Relaxed surfaces of InV3O9 (C2/c)

Miller indices refer to the conventional cell with roughly a = 14.8 Å, b = 7.3 Å, c = 10.6 Å, beta = 126.2°. A slab's termination, or an adsorbate's site, needn't be the most stable one. Unless it was free, the lattice is the bulk crystal's, which may come from another functional.

A (101) slab (6 In, 54 O and 18 V atoms), relaxed in r2SCAN with the first 36 atoms held:
78
Lattice="7.1928 0 0 0 22.1541 0 0 0 22.7577" pbc="T T F"
O 6.98 9.849 9.936
O 3.809 20.926 9.936
O 6.502 0.146 10.01
O 3.596 2.295 10.014
O 0.691 4.444 10.018
O 4.288 11.223 10.01
O 0 13.372 10.014
O 2.905 15.521 10.018
O 3.384 5.818 10.092
O 0.213 16.895 10.092
O 4.507 8.235 10.605
O 6.282 19.312 10.605
V 4.328 6.679 11.143
V 6.462 17.756 11.143
O 5.911 5.915 11.312
O 4.879 16.992 11.312
O 5.911 3.065 11.445
V 6.941 4.49 11.379
In 5.395 10.029 11.379
O 4.879 14.142 11.445
V 3.848 15.567 11.379
In 5.395 21.106 11.379
V 4.328 2.302 11.615
V 6.462 13.379 11.615
O 4.507 0.746 12.153
O 6.282 11.823 12.153
O 3.384 3.163 12.666
O 0.691 4.537 12.739
O 3.596 6.686 12.744
O 6.502 8.835 12.748
O 0.213 14.24 12.666
O 2.905 15.614 12.739
O 0 17.763 12.744
O 4.288 19.912 12.748
O 3.809 10.209 12.821
O 6.98 21.286 12.821
O 3.631 1.69 7.342
O 4.238 10.953 7.336
O 3.622 20.556 7.277
O 7.071 12.715 7.352
O 2.574 4.099 7.768
O 0.972 15.115 7.772
V 2.804 2.488 8.406
V 0.789 13.487 8.375
O 2.349 12.672 8.49
V 3.353 11.201 8.621
O 1.247 1.661 8.737
In 1.759 16.684 8.737
O 2.68 18.43 8.74
V 2.984 20.161 8.67
In 1.816 5.657 8.766
O 1.322 21.004 8.845
O 2.275 9.712 8.861
O 0.797 7.365 8.965
V 0.91 0.241 9.7
V 1.111 8.886 9.763
O 1.65 0.393 11.323
O 1.65 8.588 11.435
V 1.111 0.094 12.995
V 0.91 8.74 13.057
O 0.797 1.616 13.792
O 1.322 10.131 13.913
O 2.275 21.423 13.897
In 1.816 3.323 13.991
O 1.247 7.319 14.021
O 2.68 12.705 14.018
In 1.759 14.451 14.021
V 2.984 10.974 14.088
V 3.353 19.934 14.137
O 2.349 18.463 14.267
V 2.804 6.493 14.352
V 0.789 17.648 14.383
O 2.574 4.881 14.99
O 0.972 16.02 14.986
O 3.631 7.29 15.416
O 7.071 18.42 15.406
O 4.238 20.181 15.422
O 3.622 10.579 15.481

A (101) slab with OH added as an adsorbate (1 H, 6 In, 55 O and 18 V atoms, net moment 1 μB), relaxed in r2SCAN with the first 45 atoms held:
80
Lattice="7.1928 0 0 0 22.1541 0 0 0 22.7577" pbc="T T F"
O 3.622 20.556 6.027
O 3.631 1.69 6.092
O 4.238 10.953 6.086
O 7.071 12.715 6.102
O 2.574 4.099 6.518
O 0.972 15.115 6.522
V 0.789 13.487 7.125
V 2.804 2.488 7.156
O 2.349 12.672 7.24
V 3.353 11.201 7.371
V 2.984 20.161 7.42
O 1.247 1.661 7.487
In 1.816 5.657 7.516
In 1.759 16.684 7.487
O 2.68 18.43 7.49
O 2.275 9.712 7.611
O 1.322 21.004 7.595
O 0.797 7.365 7.715
V 0.91 0.241 8.45
V 1.111 8.886 8.513
O 6.98 9.849 8.686
O 3.809 20.926 8.686
O 6.502 0.146 8.76
O 3.596 2.295 8.764
O 0.691 4.444 8.768
O 3.384 5.818 8.842
O 4.288 11.223 8.76
O 0 13.372 8.764
O 2.905 15.521 8.768
O 0.213 16.895 8.842
O 4.507 8.235 9.355
O 6.282 19.312 9.355
V 4.328 6.679 9.893
V 6.462 17.756 9.893
V 6.941 4.49 10.129
O 5.911 5.915 10.062
In 5.395 10.029 10.129
V 3.848 15.567 10.129
O 4.879 16.992 10.062
In 5.395 21.106 10.129
O 5.911 3.065 10.195
O 1.65 8.588 10.185
O 4.879 14.142 10.195
V 4.328 2.302 10.365
V 6.462 13.379 10.365
O 1.706 0.328 10.016
O 4.537 0.77 10.914
O 6.368 11.817 10.875
O 3.393 3.158 11.441
O 0.676 4.519 11.502
O 3.647 6.618 11.479
O 6.443 8.801 11.525
O 0.164 14.273 11.453
O 2.934 15.672 11.507
O 0.024 17.719 11.452
O 4.258 19.991 11.498
O 3.949 10.569 11.588
O 6.959 21.344 11.571
V 1.092 0.163 11.693
V 0.876 8.795 11.783
O 0.682 1.695 12.233
O 1.343 10.272 12.484
O 2.278 21.62 12.744
O 1.299 7.485 12.799
V 2.945 11.129 12.83
In 1.703 14.59 12.781
In 1.872 3.336 12.867
O 2.634 12.845 12.934
V 3.301 20.106 12.887
O 2.248 18.672 13.021
V 2.876 6.618 13.117
V 0.738 17.77 13.128
O 2.579 5.076 13.727
O 0.969 16.165 13.771
O 3.775 7.407 14.14
O 6.936 18.522 14.084
O 3.527 10.613 14.22
O 4.219 20.263 14.167
H 2.295 1.347 14.467
O 2.242 2.303 14.615

A (101) slab with OH added as an adsorbate (1 H, 6 In, 55 O and 18 V atoms, net moment 0.4 μB), relaxed in r2SCAN with the first 45 atoms held:
80
Lattice="7.1928 0 0 0 22.1541 0 0 0 22.7577" pbc="T T F"
O 3.622 20.556 6.027
O 3.631 1.69 6.092
O 4.238 10.953 6.086
O 7.071 12.715 6.102
O 2.574 4.099 6.518
O 0.972 15.115 6.522
V 0.789 13.487 7.125
V 2.804 2.488 7.156
O 2.349 12.672 7.24
V 3.353 11.201 7.371
V 2.984 20.161 7.42
O 1.247 1.661 7.487
In 1.816 5.657 7.516
In 1.759 16.684 7.487
O 2.68 18.43 7.49
O 2.275 9.712 7.611
O 1.322 21.004 7.595
O 0.797 7.365 7.715
V 0.91 0.241 8.45
V 1.111 8.886 8.513
O 6.98 9.849 8.686
O 3.809 20.926 8.686
O 6.502 0.146 8.76
O 3.596 2.295 8.764
O 0.691 4.444 8.768
O 3.384 5.818 8.842
O 4.288 11.223 8.76
O 0 13.372 8.764
O 2.905 15.521 8.768
O 0.213 16.895 8.842
O 4.507 8.235 9.355
O 6.282 19.312 9.355
V 4.328 6.679 9.893
V 6.462 17.756 9.893
V 6.941 4.49 10.129
O 5.911 5.915 10.062
In 5.395 10.029 10.129
V 3.848 15.567 10.129
O 4.879 16.992 10.062
In 5.395 21.106 10.129
O 5.911 3.065 10.195
O 1.65 8.588 10.185
O 4.879 14.142 10.195
V 4.328 2.302 10.365
V 6.462 13.379 10.365
O 1.717 0.298 10.004
O 4.539 0.765 10.901
O 6.368 11.817 10.877
O 3.386 3.13 11.462
O 0.676 4.538 11.501
O 3.661 6.646 11.48
O 6.447 8.799 11.527
O 0.165 14.274 11.45
O 2.935 15.669 11.508
O 0.019 17.718 11.456
O 4.309 19.932 11.502
O 3.954 10.558 11.595
O 6.959 21.351 11.565
V 1.117 0.138 11.689
V 0.879 8.78 11.787
O 0.747 1.681 12.196
O 1.353 10.249 12.501
O 2.307 21.54 12.697
O 1.299 7.46 12.795
V 2.95 11.118 12.837
In 1.706 14.58 12.778
In 1.839 3.36 12.875
O 2.632 12.833 12.931
V 3.322 20.049 12.876
O 2.275 18.614 13.004
V 2.908 6.644 13.122
V 0.741 17.752 13.127
O 2.7 5.083 13.711
O 0.953 16.146 13.77
O 3.787 7.464 14.138
O 6.966 18.525 14.094
O 3.54 10.618 14.231
O 4.24 20.194 14.162
O 1.683 2.567 14.75
H 2.099 3.16 15.388

A (101) slab with OH added as an adsorbate (1 H, 6 In, 55 O and 18 V atoms, net moment 1 μB), relaxed in r2SCAN with the first 45 atoms held:
80
Lattice="7.1928 0 0 0 22.1541 0 0 0 22.7577" pbc="T T F"
O 3.622 20.556 6.027
O 3.631 1.69 6.092
O 4.238 10.953 6.086
O 7.071 12.715 6.102
O 2.574 4.099 6.518
O 0.972 15.115 6.522
V 0.789 13.487 7.125
V 2.804 2.488 7.156
O 2.349 12.672 7.24
V 3.353 11.201 7.371
V 2.984 20.161 7.42
O 1.247 1.661 7.487
In 1.816 5.657 7.516
In 1.759 16.684 7.487
O 2.68 18.43 7.49
O 2.275 9.712 7.611
O 1.322 21.004 7.595
O 0.797 7.365 7.715
V 0.91 0.241 8.45
V 1.111 8.886 8.513
O 6.98 9.849 8.686
O 3.809 20.926 8.686
O 6.502 0.146 8.76
O 3.596 2.295 8.764
O 0.691 4.444 8.768
O 3.384 5.818 8.842
O 4.288 11.223 8.76
O 0 13.372 8.764
O 2.905 15.521 8.768
O 0.213 16.895 8.842
O 4.507 8.235 9.355
O 6.282 19.312 9.355
V 4.328 6.679 9.893
V 6.462 17.756 9.893
V 6.941 4.49 10.129
O 5.911 5.915 10.062
In 5.395 10.029 10.129
V 3.848 15.567 10.129
O 4.879 16.992 10.062
In 5.395 21.106 10.129
O 5.911 3.065 10.195
O 1.65 8.588 10.185
O 4.879 14.142 10.195
V 4.328 2.302 10.365
V 6.462 13.379 10.365
O 1.648 0.421 10.067
O 4.501 0.782 10.932
O 6.376 11.812 10.881
O 3.434 3.222 11.443
O 0.163 14.281 11.44
O 0.034 17.709 11.45
O 0.67 4.561 11.5
O 3.601 6.744 11.495
O 6.468 8.713 11.527
O 2.935 15.628 11.511
O 4.441 19.91 11.534
O 3.934 10.461 11.557
O 6.907 21.531 11.623
V 1.145 0.155 11.756
V 0.905 8.63 11.801
O 0.944 1.648 12.612
O 1.421 9.995 12.646
O 2.261 21.332 12.576
O 1.326 7.182 12.65
In 1.866 3.405 12.754
In 1.73 14.48 12.765
O 4.772 5.741 12.931
V 2.995 10.998 12.857
O 2.567 12.699 12.885
O 2.43 18.406 12.9
V 3.395 19.908 12.852
H 5.393 6.488 13.008
V 0.842 17.665 13.088
V 2.9 6.438 13.284
O 0.978 16.059 13.75
O 2.385 4.921 13.959
O 7.175 18.522 14.088
O 3.679 10.585 14.223
O 4.179 20.149 14.201
O 3.314 7.398 14.448

A (101) slab (6 In, 54 O and 18 V atoms), relaxed in r2SCAN with the first 45 atoms held:
78
Lattice="7.1928 0 0 0 22.1541 0 0 0 22.7577" pbc="T T F"
O 3.622 20.556 6.027
O 3.631 1.69 6.092
O 4.238 10.953 6.086
O 7.071 12.715 6.102
O 2.574 4.099 6.518
O 0.972 15.115 6.522
V 0.789 13.487 7.125
V 2.804 2.488 7.156
O 2.349 12.672 7.24
V 3.353 11.201 7.371
V 2.984 20.161 7.42
O 1.247 1.661 7.487
In 1.816 5.657 7.516
In 1.759 16.684 7.487
O 2.68 18.43 7.49
O 2.275 9.712 7.611
O 1.322 21.004 7.595
O 0.797 7.365 7.715
V 0.91 0.241 8.45
V 1.111 8.886 8.513
O 6.98 9.849 8.686
O 3.809 20.926 8.686
O 6.502 0.146 8.76
O 3.596 2.295 8.764
O 0.691 4.444 8.768
O 3.384 5.818 8.842
O 4.288 11.223 8.76
O 0 13.372 8.764
O 2.905 15.521 8.768
O 0.213 16.895 8.842
O 4.507 8.235 9.355
O 6.282 19.312 9.355
V 4.328 6.679 9.893
V 6.462 17.756 9.893
V 6.941 4.49 10.129
O 5.911 5.915 10.062
In 5.395 10.029 10.129
V 3.848 15.567 10.129
O 4.879 16.992 10.062
In 5.395 21.106 10.129
O 5.911 3.065 10.195
O 1.65 8.588 10.185
O 4.879 14.142 10.195
V 4.328 2.302 10.365
V 6.462 13.379 10.365
O 1.65 0.435 10.066
O 4.499 0.78 10.934
O 6.371 11.813 10.877
O 3.442 3.224 11.437
O 0.167 14.27 11.449
O 0.031 17.712 11.449
O 0.668 4.594 11.504
O 3.659 6.561 11.502
O 6.467 8.76 11.515
O 2.929 15.651 11.504
O 3.951 10.479 11.578
O 4.454 19.924 11.552
O 6.915 21.554 11.621
V 1.148 0.186 11.757
V 0.893 8.747 11.793
O 1.348 10.194 12.519
O 0.946 1.688 12.609
O 2.27 21.361 12.567
In 1.878 3.442 12.746
O 1.338 7.392 12.798
V 2.986 11.06 12.841
In 1.729 14.517 12.772
O 2.654 12.78 12.908
O 2.423 18.43 12.891
V 3.392 19.93 12.858
V 2.887 6.547 13.131
V 0.836 17.693 13.087
O 2.614 4.965 13.81
O 0.969 16.091 13.757
O 3.771 7.352 14.142
O 7.165 18.559 14.077
O 3.545 10.559 14.233
O 4.158 20.166 14.218

A (101) slab (6 In, 54 O and 18 V atoms), relaxed in HSE06+D4 with the first 45 atoms held:
78
Lattice="7.1928 0 0 0 22.1541 0 0 0 22.7577" pbc="T T F"
O 3.622 20.556 6.027
O 3.631 1.69 6.092
O 4.238 10.953 6.086
O 7.071 12.715 6.102
O 2.574 4.099 6.518
O 0.972 15.115 6.522
V 0.789 13.487 7.125
V 2.804 2.488 7.156
O 2.349 12.672 7.24
V 3.353 11.201 7.371
V 2.984 20.161 7.42
O 1.247 1.661 7.487
In 1.816 5.657 7.516
In 1.759 16.684 7.487
O 2.68 18.43 7.49
O 2.275 9.712 7.611
O 1.322 21.004 7.595
O 0.797 7.365 7.715
V 0.91 0.241 8.45
V 1.111 8.886 8.513
O 6.98 9.849 8.686
O 3.809 20.926 8.686
O 6.502 0.146 8.76
O 3.596 2.295 8.764
O 0.691 4.444 8.768
O 3.384 5.818 8.842
O 4.288 11.223 8.76
O 0 13.372 8.764
O 2.905 15.521 8.768
O 0.213 16.895 8.842
O 4.507 8.235 9.355
O 6.282 19.312 9.355
V 4.328 6.679 9.893
V 6.462 17.756 9.893
V 6.941 4.49 10.129
O 5.911 5.915 10.062
In 5.395 10.029 10.129
V 3.848 15.567 10.129
O 4.879 16.992 10.062
In 5.395 21.106 10.129
O 5.911 3.065 10.195
O 1.65 8.588 10.185
O 4.879 14.142 10.195
V 4.328 2.302 10.365
V 6.462 13.379 10.365
O 1.63 0.427 10.056
O 4.496 0.798 10.923
O 6.368 11.829 10.862
O 3.449 3.214 11.427
O 0.165 14.252 11.441
O 0.021 17.714 11.435
O 0.661 4.586 11.487
O 3.66 6.563 11.483
O 6.492 8.778 11.512
O 2.939 15.641 11.488
O 3.969 10.49 11.581
O 4.442 19.946 11.551
O 6.902 21.599 11.62
V 1.138 0.19 11.742
V 0.902 8.755 11.78
O 1.37 10.189 12.484
O 2.234 21.345 12.534
O 0.984 1.683 12.588
In 1.886 3.443 12.715
In 1.731 14.509 12.742
O 1.355 7.407 12.775
V 2.996 11.071 12.816
V 3.369 19.932 12.828
O 2.649 12.777 12.872
O 2.401 18.442 12.851
V 2.886 6.55 13.103
V 0.834 17.689 13.063
O 0.986 16.093 13.708
O 2.604 4.977 13.762
O 3.768 7.336 14.105
O 7.172 18.531 14.053
O 3.537 10.579 14.2
O 4.11 20.167 14.182

A (101) slab with OH added as an adsorbate (1 H, 6 In, 55 O and 18 V atoms, net moment 1 μB), relaxed in HSE06+D4 with the first 45 atoms held:
80
Lattice="7.1928 0 0 0 22.1541 0 0 0 22.7577" pbc="T T F"
O 3.622 20.556 6.027
O 3.631 1.69 6.092
O 4.238 10.953 6.086
O 7.071 12.715 6.102
O 2.574 4.099 6.518
O 0.972 15.115 6.522
V 0.789 13.487 7.125
V 2.804 2.488 7.156
O 2.349 12.672 7.24
V 3.353 11.201 7.371
V 2.984 20.161 7.42
O 1.247 1.661 7.487
In 1.816 5.657 7.516
In 1.759 16.684 7.487
O 2.68 18.43 7.49
O 2.275 9.712 7.611
O 1.322 21.004 7.595
O 0.797 7.365 7.715
V 0.91 0.241 8.45
V 1.111 8.886 8.513
O 6.98 9.849 8.686
O 3.809 20.926 8.686
O 6.502 0.146 8.76
O 3.596 2.295 8.764
O 0.691 4.444 8.768
O 3.384 5.818 8.842
O 4.288 11.223 8.76
O 0 13.372 8.764
O 2.905 15.521 8.768
O 0.213 16.895 8.842
O 4.507 8.235 9.355
O 6.282 19.312 9.355
V 4.328 6.679 9.893
V 6.462 17.756 9.893
V 6.941 4.49 10.129
O 5.911 5.915 10.062
In 5.395 10.029 10.129
V 3.848 15.567 10.129
O 4.879 16.992 10.062
In 5.395 21.106 10.129
O 5.911 3.065 10.195
O 1.65 8.588 10.185
O 4.879 14.142 10.195
V 4.328 2.302 10.365
V 6.462 13.379 10.365
O 1.631 0.416 10.057
O 4.5 0.798 10.92
O 6.374 11.828 10.866
O 3.441 3.21 11.434
O 0.162 14.261 11.434
O 0.024 17.706 11.434
O 0.666 4.552 11.481
O 3.625 6.731 11.485
O 6.49 8.729 11.523
O 2.942 15.614 11.493
O 4.448 19.934 11.546
O 3.953 10.48 11.561
O 6.904 21.569 11.618
V 1.141 0.159 11.74
V 0.912 8.639 11.786
O 2.237 21.313 12.53
O 0.98 1.642 12.596
O 1.335 7.196 12.621
O 1.44 9.992 12.61
In 1.871 3.406 12.724
In 1.734 14.468 12.737
V 3.004 11.006 12.838
O 2.418 18.407 12.839
V 3.377 19.904 12.823
O 4.797 5.765 12.927
O 2.566 12.694 12.874
H 5.401 6.523 12.997
V 0.851 17.658 13.056
V 2.896 6.45 13.247
O 1.002 16.063 13.7
O 2.394 4.935 13.898
O 0.006 18.501 14.054
O 3.669 10.591 14.193
O 4.116 20.14 14.179
O 3.303 7.397 14.401

A (101) slab with OH added as an adsorbate (1 H, 6 In, 55 O and 18 V atoms, net moment 1 μB), relaxed in HSE06+D4 with the first 45 atoms held:
80
Lattice="7.1928 0 0 0 22.1541 0 0 0 22.7577" pbc="T T F"
O 3.622 20.556 6.027
O 3.631 1.69 6.092
O 4.238 10.953 6.086
O 7.071 12.715 6.102
O 2.574 4.099 6.518
O 0.972 15.115 6.522
V 0.789 13.487 7.125
V 2.804 2.488 7.156
O 2.349 12.672 7.24
V 3.353 11.201 7.371
V 2.984 20.161 7.42
O 1.247 1.661 7.487
In 1.816 5.657 7.516
In 1.759 16.684 7.487
O 2.68 18.43 7.49
O 2.275 9.712 7.611
O 1.322 21.004 7.595
O 0.797 7.365 7.715
V 0.91 0.241 8.45
V 1.111 8.886 8.513
O 6.98 9.849 8.686
O 3.809 20.926 8.686
O 6.502 0.146 8.76
O 3.596 2.295 8.764
O 0.691 4.444 8.768
O 3.384 5.818 8.842
O 4.288 11.223 8.76
O 0 13.372 8.764
O 2.905 15.521 8.768
O 0.213 16.895 8.842
O 4.507 8.235 9.355
O 6.282 19.312 9.355
V 4.328 6.679 9.893
V 6.462 17.756 9.893
V 6.941 4.49 10.129
O 5.911 5.915 10.062
In 5.395 10.029 10.129
V 3.848 15.567 10.129
O 4.879 16.992 10.062
In 5.395 21.106 10.129
O 5.911 3.065 10.195
O 1.65 8.588 10.185
O 4.879 14.142 10.195
V 4.328 2.302 10.365
V 6.462 13.379 10.365
O 1.652 0.389 10.04
O 4.522 0.799 10.914
O 6.366 11.829 10.86
O 0.164 14.25 11.445
O 0.022 17.712 11.437
O 3.436 3.176 11.454
O 0.658 4.576 11.494
O 3.675 6.605 11.488
O 6.493 8.781 11.516
O 2.939 15.651 11.488
O 4.409 19.957 11.546
O 3.974 10.488 11.591
O 6.927 21.495 11.6
V 1.13 0.154 11.719
V 0.903 8.777 11.776
O 0.883 1.663 12.466
O 1.358 10.226 12.457
O 2.262 21.405 12.586
In 1.853 3.401 12.736
In 1.73 14.525 12.74
O 1.375 7.452 12.797
V 2.991 11.087 12.811
V 3.365 19.963 12.844
O 2.659 12.795 12.864
O 2.37 18.487 12.882
V 2.918 6.617 13.105
V 0.819 17.702 13.07
O 2.68 5.019 13.697
O 0.99 16.105 13.714
O 3.801 7.402 14.111
O 7.129 18.523 14.055
O 3.502 10.589 14.205
O 4.137 20.179 14.187
O 1.697 3.39 14.973
H 2.544 3.374 15.447
